Relaxed structures from a DFT study of S substituting for Si at the coincidence interface of Si-terminated CoSi2(111) with N-terminated wurtzite AlN(000-1)

They can include metastable forms and reference structures, such as a clean host or a free molecule. Learned potentials proposed many of the starting structures, and made any amorphous part.

A periodic cell (Al52Co36N52SSi71, net moment 1.7 μB), relaxed in r2SCAN with the first 53 atoms held:
212
Lattice="11.2757 0 0 -5.6379 9.765 0 -1.1469 0.1713 22.6088" pbc="T T T"
Co 1.336 0.037 0.411
Co 5.09 0.062 0.425
Co 3.143 3.246 0.444
Co -0.554 3.274 0.433
Co -2.417 6.636 0.377
Co 5.113 6.554 0.401
Co 3.284 9.759 0.373
Co 6.971 3.286 0.582
Si -0.534 5.492 1.172
Si 3.195 5.456 1.185
Si 1.358 8.713 1.197
Si 5.07 2.213 1.343
Si 8.859 2.172 1.307
Si 6.989 5.485 1.274
Si 5.119 8.709 1.316
Si -2.42 8.757 1.317
Si 1.305 2.182 1.351
N 0.176 6.709 19.482
N 4.488 2.232 19.63
N 7.559 2.936 19.614
N -0.649 3.712 19.625
N 2.351 4.533 19.625
N 5.415 5.24 19.62
N -2.798 5.924 19.609
N 3.19 7.514 19.621
N -2.012 8.928 19.637
N 0.988 9.7 19.614
N 9.715 0.719 19.677
N 1.488 1.466 19.693
N -5.023 8.213 19.681
Al 6.229 1.706 20.177
Al 4.09 4 20.186
Al 7.144 4.7 20.184
Al -1.04 5.482 20.207
Al 1.856 6.281 20.202
Al -0.272 8.388 20.196
Al 3.259 0.918 20.273
Al -1.973 2.517 20.271
Al 1.117 3.248 20.291
Al 4.889 6.96 20.266
Al -3.301 7.631 20.295
Al 2.716 9.279 20.291
Al 0.179 0.21 20.4
Si 0.177 4.501 22.486
Si -5.459 7.832 22.547
Si 2.111 7.807 22.468
Si -1.71 7.852 22.473
Si -1.66 1.294 22.553
Si 2.057 1.276 22.568
Si 5.848 1.311 22.583
Si 3.943 4.515 22.59
Si -3.594 4.557 22.588
Co 0.189 6.721 22.59
Si 5.101 6.544 2.743
Si -2.418 6.576 2.741
Si 1.362 6.556 2.701
Si 1.341 0.029 2.787
Si 5.083 0.043 2.779
Si -0.516 3.265 2.765
Si 3.211 3.277 2.782
Si 6.963 3.276 2.839
Si 3.245 9.773 2.755
Co -0.491 5.476 3.418
Co 8.879 2.162 3.533
Co 3.207 5.473 3.472
Co 6.972 5.486 3.52
Co 1.346 8.7 3.462
Co 1.356 2.188 3.607
Co 5.067 2.189 3.607
Co -2.434 8.727 3.587
Co 5.107 8.689 3.576
Si -2.387 4.381 4.114
Si -0.519 1.09 4.34
Si 6.978 1.088 4.295
Si 1.357 4.366 4.303
Si 5.087 4.387 4.302
Si -0.535 7.634 4.261
Si 3.206 7.634 4.337
Si -4.298 7.636 4.371
Si 3.209 1.099 4.452
Si -0.464 5.457 5.707
Si 8.909 2.129 5.778
Si 3.206 5.476 5.769
Si 6.967 5.479 5.76
Si 1.32 8.699 5.795
Si 1.386 2.164 5.883
Si 5.076 2.171 5.855
Si -2.436 8.732 5.874
Si 5.127 8.708 5.86
Co -2.37 4.362 6.331
Co -0.54 7.6 6.543
Co 6.988 1.107 6.571
Co 5.116 4.419 6.641
Co -0.494 1.077 6.679
Co 1.387 4.393 6.664
Co 3.165 7.64 6.678
Co -4.306 7.626 6.788
Co 3.199 1.055 6.895
Si 7.072 3.273 7.043
Si -0.538 3.291 7.115
Si -2.395 6.471 7.068
Si 5.024 6.571 7.184
Si 3.235 9.798 7.229
Si 3.253 3.259 7.252
Si -0.473 9.767 7.307
Si 1.246 6.555 7.378
Si -4.313 9.789 7.62
Si -2.41 4.273 8.571
Si 5.359 3.589 8.742
Si -0.899 7.474 8.787
Si -0.454 1.284 8.916
Si 1.769 4.34 8.938
Si 3.163 7.025 8.915
Si -4.743 7.749 9.013
Co 7.315 2.649 9.24
Co -0.362 3.598 9.345
Co 5.238 5.833 9.282
Co -2.936 6.359 9.263
S 8.377 0.663 9.38
Co 3.465 2.529 9.393
Co -1.257 9.664 9.397
Co 1.023 6.445 9.758
Si 5.65 1.561 10.239
Si 7.044 4.753 10.256
Si -1.064 5.526 10.329
Co -4.955 9.689 10.27
Si 1.221 2.509 10.434
Si 9.223 2.604 10.356
Si 3.89 4.427 10.403
Si -3.016 8.217 10.491
Co 2.536 8.529 10.486
Si 0.284 8.586 10.537
Si 2.824 0.803 10.618
Si 4.753 7.726 10.575
N 6.078 1.706 12.095
N 9.245 2.433 12.119
N 7.08 4.745 12.1
N 1.082 3.107 12.176
N 4.026 4.106 12.173
N -1.13 5.467 12.151
N 0.19 0.217 12.302
N 1.894 6.233 12.285
N 4.964 7.113 12.27
N -3.203 7.798 12.257
N -0.231 8.482 12.282
N 3.153 0.965 12.383
N 2.746 9.236 12.395
Al 7.456 2.945 12.646
Al -0.673 3.685 12.686
Al 5.368 5.331 12.734
Al -2.862 5.994 12.707
Al 9.728 0.654 12.761
Al 4.422 2.289 12.776
Al 2.271 4.513 12.775
Al 0.209 6.716 12.781
Al 3.157 7.489 12.846
Al -4.974 8.302 12.847
Al 1.053 9.771 12.82
Al 1.422 1.414 12.944
Al -1.925 9.011 12.902
N 7.524 2.966 14.573
N -0.694 3.709 14.592
N 5.373 5.246 14.634
N -2.876 5.971 14.611
N 9.725 0.734 14.679
N 4.488 2.261 14.669
N 2.319 4.452 14.67
N 0.146 6.727 14.683
N 3.216 7.476 14.736
N -5.006 8.233 14.73
N 1.013 9.769 14.707
N 1.46 1.47 14.789
N -1.988 8.991 14.752
Al -2.006 2.469 15.222
Al 7.105 4.719 15.213
Al -1.144 5.456 15.209
Al 1.903 6.223 15.228
Al 2.773 9.252 15.24
Al 0.156 0.213 15.318
Al 3.207 0.986 15.309
Al 6.224 1.747 15.258
Al 1.024 3.225 15.29
Al 4.063 4.004 15.259
Al 4.95 6.992 15.28
Al -3.289 7.716 15.288
Al -0.254 8.486 15.275
N -1.993 2.472 17.128
N 7.117 4.712 17.118
N -1.133 5.444 17.093
N 1.916 6.229 17.116
N -0.268 8.481 17.144
N 2.77 9.252 17.148
N 0.169 0.211 17.206
N 3.207 0.967 17.193
N 6.233 1.733 17.152
N 1.043 3.225 17.174
N 4.077 3.991 17.154
N 4.95 6.984 17.171
N -3.297 7.705 17.171
Al 0.171 6.713 17.634
Al 4.497 2.232 17.741
Al 7.555 2.962 17.721
Al -0.689 3.715 17.733
Al 2.335 4.499 17.733
Al 5.391 5.238 17.728
Al -2.842 5.954 17.72
Al 3.2 7.497 17.717
Al -2.001 8.962 17.744
Al 1.03 9.725 17.72
Al 9.71 0.718 17.77
Al 1.468 1.467 17.786
Al -5.027 8.226 17.784

A slab (Al52Co36N52SSi71, net moment 8 μB), relaxed in r2SCAN with the first 53 atoms held:
212
Lattice="11.2757 0 0 -5.6379 9.765 0 0 0 33.66" pbc="T T F"
N 0.176 6.709 13.651
N 9.715 0.719 13.846
N 4.488 2.232 13.799
N 7.559 2.936 13.782
N -0.649 3.712 13.794
N 2.351 4.533 13.793
N 5.415 5.24 13.789
N -2.798 5.924 13.778
N 3.19 7.514 13.79
N 6.253 8.213 13.85
N -2.012 8.928 13.806
N 0.988 9.7 13.783
N 1.488 1.466 13.862
Al 6.229 1.706 14.346
Al 3.259 0.918 14.441
Al 9.303 2.517 14.44
Al 4.09 4 14.354
Al 7.144 4.7 14.353
Al -1.04 5.482 14.376
Al 1.856 6.281 14.371
Al 4.889 6.96 14.434
Al -0.272 8.388 14.364
Al 1.117 3.248 14.46
Al -3.301 7.631 14.463
Al 2.716 9.279 14.459
Al 0.179 0.21 14.569
Si 2.111 7.807 16.637
Si -1.71 7.852 16.642
Si 2.057 1.276 16.737
Si 9.616 1.294 16.721
Si 0.177 4.501 16.654
Si 5.817 7.832 16.716
Si 5.848 1.311 16.752
Si 3.943 4.515 16.758
Si 7.682 4.557 16.756
Co 0.189 6.721 16.759
Co 0.189 0.208 17.189
Co 3.943 0.233 17.203
Co 7.775 0.165 17.151
Co -1.701 3.445 17.211
Co 1.996 3.418 17.222
Co 3.966 6.725 17.178
Co -3.564 6.808 17.154
Co 5.824 3.458 17.36
Si -1.681 5.663 17.95
Si 2.048 5.628 17.963
Si 0.211 8.884 17.974
Si 7.712 2.344 18.084
Si 0.158 2.354 18.128
Si 3.924 2.384 18.12
Si 5.842 5.656 18.052
Si -3.567 8.929 18.094
Si 3.972 8.88 18.094
N 3.216 0.968 6.537
N 9.28 2.467 6.5
N -1.122 5.465 6.548
N 4.951 6.968 6.5
N -0.26 8.471 6.539
N 0.176 0.207 6.617
N 6.244 1.714 6.627
N 1.04 3.209 6.616
N 4.081 3.969 6.55
N 7.112 4.719 6.625
N 1.91 6.225 6.621
N -3.29 7.731 6.614
N 2.782 9.23 6.614
Al 9.705 0.783 6.947
Al 4.462 2.234 6.927
Al -0.749 3.721 6.897
Al 5.327 5.244 6.912
Al 0.121 6.737 6.909
Al 3.281 7.458 6.939
Al 6.201 8.173 6.949
Al -1.95 9.019 6.909
Al 1.001 9.681 6.95
Al 1.532 1.44 6.964
Al 7.609 2.946 6.953
Al 2.391 4.451 6.957
Al -2.805 5.96 6.951
N 9.731 0.691 8.894
N 1.466 1.464 8.904
N 4.524 2.202 8.908
N 7.544 2.968 8.904
N -0.668 3.696 8.882
N 2.34 4.465 8.897
N 5.394 5.22 8.901
N -2.875 5.973 8.892
N 0.197 6.716 8.888
N 3.206 7.483 8.887
N 6.26 8.24 8.896
N -2.011 8.961 8.888
N 1.062 9.745 8.892
Al -1.113 5.453 9.343
Al -0.262 8.475 9.348
Al 0.181 0.21 9.448
Al 3.212 0.951 9.394
Al 6.247 1.719 9.432
Al 9.299 2.458 9.382
Al 1.045 3.213 9.431
Al 4.093 3.964 9.385
Al 7.111 4.718 9.427
Al 1.918 6.223 9.404
Al 4.954 6.976 9.384
Al -3.296 7.723 9.429
Al 2.784 9.229 9.428
N 3.204 0.952 11.349
N 9.299 2.456 11.333
N 4.084 3.975 11.339
N -1.12 5.448 11.282
N 1.931 6.23 11.313
N 4.948 6.987 11.337
N -0.27 8.48 11.29
N 2.778 9.241 11.349
N 0.181 0.21 11.377
N 6.243 1.71 11.358
N 1.065 3.21 11.358
N 7.126 4.71 11.352
N -3.302 7.707 11.354
Al 0.175 6.718 11.764
Al 9.723 0.715 11.907
Al 1.483 1.459 11.916
Al 4.498 2.216 11.862
Al 7.564 2.951 11.859
Al -0.674 3.714 11.854
Al 2.351 4.488 11.864
Al 5.39 5.232 11.855
Al -2.831 5.955 11.854
Al 3.211 7.489 11.862
Al 6.249 8.222 11.91
Al -1.998 8.959 11.861
Al 1.026 9.71 11.857
Si 7.716 0.201 19.547
Si -3.569 6.734 19.54
Si 0.19 6.72 19.491
Si 3.953 6.72 19.546
Si 0.187 0.208 19.581
Si 3.945 0.216 19.565
Si -1.697 3.458 19.567
Si 2.053 3.458 19.579
Si 5.826 3.464 19.633
Co -1.669 5.65 20.23
Co 2.049 5.651 20.239
Co 0.193 8.864 20.23
Co 7.715 2.362 20.344
Co 5.833 5.652 20.322
Co -3.566 8.892 20.342
Co 3.947 8.884 20.339
Co 0.181 2.375 20.366
Co 3.934 2.375 20.365
Si 2.063 1.292 21.122
Si 5.828 1.268 21.084
Si 9.585 1.286 21.12
Si 0.187 4.557 21.095
Si 3.935 4.568 21.073
Si 7.726 4.559 21.068
Si -1.68 7.803 21.088
Si 2.063 7.801 21.092
Si 5.83 7.806 21.101
Si 7.712 2.375 22.644
Si -1.679 5.643 22.573
Si 2.067 5.642 22.579
Si 5.833 5.638 22.621
Si -3.559 8.888 22.647
Si 0.195 8.881 22.556
Si 3.95 8.885 22.645
Si 0.193 2.383 22.672
Si 3.951 2.377 22.658
Co 2.081 1.288 23.421
Co 5.832 1.271 23.381
Co 9.58 1.285 23.419
Co 0.193 4.575 23.389
Co 3.944 4.56 23.372
Co 7.722 4.556 23.367
Co -1.67 7.803 23.38
Co 2.059 7.804 23.384
Co 5.834 7.802 23.4
Si 5.834 3.471 24.132
Si -3.559 6.715 24.149
Si 3.952 6.718 24.149
Si 0.194 0.209 24.169
Si 3.959 0.198 24.185
Si 7.705 0.198 24.186
Si -1.678 3.471 24.156
Si 2.066 3.474 24.158
Si 0.195 6.724 24.191
Si 5.833 1.344 25.636
Si -1.725 7.775 25.636
Si 2.114 7.776 25.64
Si 2.118 1.266 25.721
Si 9.547 1.267 25.72
Si 0.194 4.603 25.697
Si 3.951 4.553 25.68
Si 7.714 4.553 25.677
Si 5.833 7.801 25.703
Co -1.677 3.46 26.438
Co 2.068 3.46 26.441
Co 5.833 3.461 26.43
Co -3.555 6.721 26.449
Co 3.946 6.721 26.449
Co 0.196 0.216 26.45
Co 4.052 0.152 26.497
Co 7.615 0.154 26.499
Co 0.195 6.829 26.508
Si 0.195 2.384 27.068
Si 3.945 2.385 27.079
Si 7.723 2.388 27.08
Si -1.68 5.614 27.095
Si 2.071 5.615 27.095
Si 5.835 5.63 27.104
Si -3.57 8.895 27.094
Si 3.962 8.896 27.094
S 0.197 8.887 27.299

A slab (Al52Co36N52SSi71, net moment 8 μB), relaxed in r2SCAN with the first 53 atoms held:
212
Lattice="11.2757 0 0 -5.6379 9.765 0 0 0 33.66" pbc="T T F"
N 0.176 6.709 13.651
N 9.715 0.719 13.846
N 4.488 2.232 13.799
N 7.559 2.936 13.782
N -0.649 3.712 13.794
N 2.351 4.533 13.793
N 5.415 5.24 13.789
N -2.798 5.924 13.778
N 3.19 7.514 13.79
N 6.253 8.213 13.85
N -2.012 8.928 13.806
N 0.988 9.7 13.783
N 1.488 1.466 13.862
Al 6.229 1.706 14.346
Al 3.259 0.918 14.441
Al 9.303 2.517 14.44
Al 4.09 4 14.354
Al 7.144 4.7 14.353
Al -1.04 5.482 14.376
Al 1.856 6.281 14.371
Al 4.889 6.96 14.434
Al -0.272 8.388 14.364
Al 1.117 3.248 14.46
Al -3.301 7.631 14.463
Al 2.716 9.279 14.459
Al 0.179 0.21 14.569
Si 2.111 7.807 16.637
Si -1.71 7.852 16.642
Si 2.057 1.276 16.737
Si 9.616 1.294 16.721
Si 0.177 4.501 16.654
Si 5.817 7.832 16.716
Si 5.848 1.311 16.752
Si 3.943 4.515 16.758
Si 7.682 4.557 16.756
Co 0.189 6.721 16.759
Co 0.189 0.208 17.189
Co 3.943 0.233 17.203
Co 7.775 0.165 17.151
Co -1.701 3.445 17.211
Co 1.996 3.418 17.222
Co 3.966 6.725 17.178
Co -3.564 6.808 17.154
Co 5.824 3.458 17.36
Si -1.681 5.663 17.95
Si 2.048 5.628 17.963
Si 0.211 8.884 17.974
Si 7.712 2.344 18.084
Si 0.158 2.354 18.128
Si 3.924 2.384 18.12
Si 5.842 5.656 18.052
Si -3.567 8.929 18.094
Si 3.972 8.88 18.094
N 3.216 0.968 6.536
N 9.28 2.467 6.5
N -1.122 5.465 6.547
N 4.951 6.968 6.5
N -0.26 8.471 6.538
N 0.176 0.207 6.617
N 6.244 1.714 6.627
N 1.04 3.209 6.616
N 4.081 3.968 6.55
N 7.111 4.719 6.625
N 1.91 6.225 6.621
N -3.29 7.731 6.614
N 2.782 9.23 6.613
Al 9.705 0.783 6.947
Al 4.462 2.233 6.927
Al -0.749 3.721 6.897
Al 5.327 5.244 6.912
Al 0.121 6.737 6.909
Al 3.281 7.458 6.939
Al 6.202 8.173 6.949
Al -1.95 9.019 6.908
Al 1.001 9.681 6.95
Al 1.532 1.44 6.964
Al 7.609 2.946 6.953
Al 2.391 4.451 6.957
Al -2.806 5.959 6.95
N 9.731 0.691 8.893
N 1.466 1.464 8.904
N 4.524 2.202 8.908
N 7.544 2.968 8.904
N -0.668 3.696 8.882
N 2.34 4.465 8.897
N 5.394 5.22 8.901
N -2.875 5.972 8.891
N 0.197 6.716 8.888
N 3.206 7.483 8.887
N 6.26 8.24 8.896
N -2.011 8.961 8.887
N 1.062 9.745 8.892
Al -1.113 5.453 9.343
Al -0.262 8.475 9.348
Al 0.181 0.21 9.448
Al 3.212 0.951 9.394
Al 6.247 1.719 9.432
Al 9.299 2.458 9.382
Al 1.045 3.213 9.432
Al 4.093 3.964 9.385
Al 7.111 4.718 9.427
Al 1.918 6.223 9.403
Al 4.954 6.976 9.384
Al -3.296 7.723 9.429
Al 2.784 9.229 9.428
N 3.204 0.952 11.349
N 9.299 2.456 11.333
N 4.084 3.975 11.339
N -1.12 5.448 11.282
N 1.931 6.23 11.313
N 4.948 6.987 11.337
N -0.27 8.48 11.29
N 2.777 9.241 11.349
N 0.181 0.21 11.376
N 6.243 1.71 11.357
N 1.065 3.21 11.358
N 7.126 4.71 11.352
N -3.302 7.707 11.354
Al 0.175 6.718 11.764
Al 9.723 0.714 11.907
Al 1.483 1.459 11.916
Al 4.498 2.216 11.862
Al 7.564 2.951 11.86
Al -0.674 3.714 11.854
Al 2.351 4.488 11.864
Al 5.39 5.232 11.856
Al -2.832 5.955 11.854
Al 3.211 7.489 11.862
Al 6.249 8.222 11.91
Al -1.998 8.958 11.861
Al 1.026 9.711 11.857
Si -3.569 6.734 19.537
Si 0.189 6.721 19.486
Si 3.955 6.727 19.548
Si 0.184 0.209 19.579
Si 3.945 0.215 19.564
Si 7.722 0.205 19.551
Si -1.698 3.452 19.566
Si 2.049 3.454 19.578
Si 5.833 3.46 19.634
Co -1.667 5.648 20.225
Co 2.047 5.651 20.231
Co 0.195 8.866 20.236
Co 5.835 5.652 20.32
Co -3.568 8.893 20.336
Co 3.948 8.893 20.349
Co 0.175 2.371 20.372
Co 3.935 2.373 20.36
Co 7.722 2.359 20.354
Si 2.065 1.29 21.112
Si 5.828 1.27 21.08
Si 0.188 4.559 21.08
Si 3.934 4.568 21.061
Si 7.727 4.56 21.065
Si -1.682 7.801 21.075
Si 2.066 7.798 21.083
Si 5.832 7.806 21.098
Si 9.586 1.286 21.177
Si 7.719 2.372 22.648
Si -1.678 5.645 22.565
Si 2.07 5.637 22.57
Si 5.832 5.637 22.625
Si -3.554 8.885 22.637
Si 0.191 8.877 22.573
Si 0.186 2.376 22.666
Si 3.951 2.378 22.653
Si 3.953 8.892 22.651
Co 3.944 4.559 23.348
Co 2.077 1.294 23.408
Co 5.828 1.28 23.376
Co 0.199 4.565 23.37
Co 7.72 4.559 23.362
Co -1.675 7.798 23.365
Co 2.066 7.792 23.373
Co 5.836 7.798 23.396
Co 9.588 1.289 23.509
Si 0.249 0.173 24.14
Si 7.65 0.163 24.129
Si -1.679 3.538 24.121
Si 5.829 3.468 24.136
Si 3.957 0.194 24.157
Si 2.075 3.477 24.155
Si -3.55 6.72 24.152
Si 0.192 6.721 24.16
Si 3.947 6.714 24.153
Si 3.951 4.551 25.644
Si 2.057 1.297 25.71
Si 5.849 1.292 25.685
S 9.588 1.296 25.688
Si 0.191 4.539 25.682
Si 7.721 4.537 25.675
Si -1.681 7.802 25.668
Si 2.082 7.813 25.684
Si 5.821 7.816 25.702
Co 3.955 0.208 26.439
Co 0.111 0.255 26.446
Co 7.792 0.253 26.44
Co -1.683 3.375 26.432
Co 2.094 3.477 26.449
Co 5.817 3.475 26.429
Co -3.563 6.718 26.433
Co 0.196 6.719 26.445
Co 3.953 6.695 26.448
Si 3.961 2.379 27.083
Si -1.683 5.585 27.073
Si 2.072 5.636 27.101
Si 5.837 5.629 27.083
Si -3.602 8.909 27.074
Si 0.239 8.911 27.078
Si 0.288 2.442 27.219
Si 7.619 2.435 27.208
Si 3.948 8.774 27.222
